Relaxed structures: BaLuO6I

In BaLuO6I, every I atom was replaced by Cl or Br. Each began in the structure of BaLuO6I, and the atoms and the lattice relaxed within its symmetry.

BaLuO6I (P312), relaxed in r2SCAN (our DFT code):
{"group": "P312", "cell": {"a": 5.549, "c": 5.579}, "sites": [["Ba", "1c", "1/3", "2/3", 0], ["I", "1b", 0, 0, 0.5], ["Lu", "1f", "2/3", "1/3", 0.5], ["O", "6l", 0.2903, 0.0243, 0.6941]]}

BaLuO6I (P312), relaxed in r2SCAN+D4 (our DFT code):
{"group": "P312", "cell": {"a": 5.541, "c": 5.545}, "sites": [["Ba", "1c", "1/3", "2/3", 0], ["I", "1b", 0, 0, 0.5], ["Lu", "1f", "2/3", "1/3", 0.5], ["O", "6l", 0.2905, 0.0245, 0.6952]]}

BaLuO6Cl (P312), relaxed in PBEsol (our DFT code):
{"group": "P312", "cell": {"a": 5.29, "c": 5.389}, "sites": [["Ba", "1c", "1/3", "2/3", 0], ["Cl", "1b", 0, 0, 0.5], ["Lu", "1f", "2/3", "1/3", 0.5], ["O", "6l", 0.2648, 0.0111, 0.6822]]}

BaLuO6Cl (P312), relaxed in r2SCAN+D4 (our DFT code):
{"group": "P312", "cell": {"a": 5.295, "c": 5.426}, "sites": [["Ba", "1c", "1/3", "2/3", 0], ["Cl", "1b", 0, 0, 0.5], ["Lu", "1f", "2/3", "1/3", 0.5], ["O", "6l", 0.264, 0.0108, 0.6807]]}

BaLuO6Cl (P312), relaxed in WC (SIESTA):
{"group": "P312", "cell": {"a": 5.318, "c": 5.404}, "sites": [["Ba", "1c", "1/3", "2/3", 0], ["Cl", "1b", 0, 0, 0.5], ["Lu", "1f", "2/3", "1/3", 0.5], ["O", "6l", 0.2687, 0.0132, 0.6858]]}

BaLuO6Br (P312), relaxed in PBEsol (our DFT code):
{"group": "P312", "cell": {"a": 5.412, "c": 5.483}, "sites": [["Ba", "1c", "1/3", "2/3", 0], ["Br", "1b", 0, 0, 0.5], ["Lu", "1f", "2/3", "1/3", 0.5], ["O", "6l", 0.2805, 0.0184, 0.6908]]}

BaLuO6Br (P312), relaxed in r2SCAN+D4 (our DFT code):
{"group": "P312", "cell": {"a": 5.413, "c": 5.512}, "sites": [["Ba", "1c", "1/3", "2/3", 0], ["Br", "1b", 0, 0, 0.5], ["Lu", "1f", "2/3", "1/3", 0.5], ["O", "6l", 0.2787, 0.0178, 0.6889]]}

BaLuO6Br (P312), relaxed in WC (SIESTA):
{"group": "P312", "cell": {"a": 5.448, "c": 5.496}, "sites": [["Ba", "1c", "1/3", "2/3", 0], ["Br", "1b", 0, 0, 0.5], ["Lu", "1f", "2/3", "1/3", 0.5], ["O", "6l", 0.286, 0.0222, 0.6958]]}

BaLuO6Br (P312), held on the lattice of BaLuO6I, relaxed in r2SCAN (our DFT code):
{"group": "P312", "cell": {"a": 5.549, "c": 5.579}, "sites": [["Ba", "1c", "1/3", "2/3", 0], ["Br", "1b", 0, 0, 0.5], ["Lu", "1f", "2/3", "1/3", 0.5], ["O", "6l", 0.2779, 0.0207, 0.6861]]}

BaLuO6Br (P312), held on the lattice of BaLuO6I, relaxed in PBEsol (our DFT code):
{"group": "P312", "cell": {"a": 5.541, "c": 5.528}, "sites": [["Ba", "1c", "1/3", "2/3", 0], ["Br", "1b", 0, 0, 0.5], ["Lu", "1f", "2/3", "1/3", 0.5], ["O", "6l", 0.2798, 0.0213, 0.6884]]}

BaLuO6Br (P312), held on the lattice of BaLuO6I, relaxed in r2SCAN+D4 (our DFT code):
{"group": "P312", "cell": {"a": 5.541, "c": 5.545}, "sites": [["Ba", "1c", "1/3", "2/3", 0], ["Br", "1b", 0, 0, 0.5], ["Lu", "1f", "2/3", "1/3", 0.5], ["O", "6l", 0.278, 0.0207, 0.6871]]}

BaLuO6Br (P312), held on the lattice of BaLuO6I, relaxed in WC (SIESTA):
{"group": "P312", "cell": {"a": 5.602, "c": 5.522}, "sites": [["Ba", "1c", "1/3", "2/3", 0], ["Br", "1b", 0, 0, 0.5], ["Lu", "1f", "2/3", "1/3", 0.5], ["O", "6l", 0.2857, 0.0256, 0.6938]]}
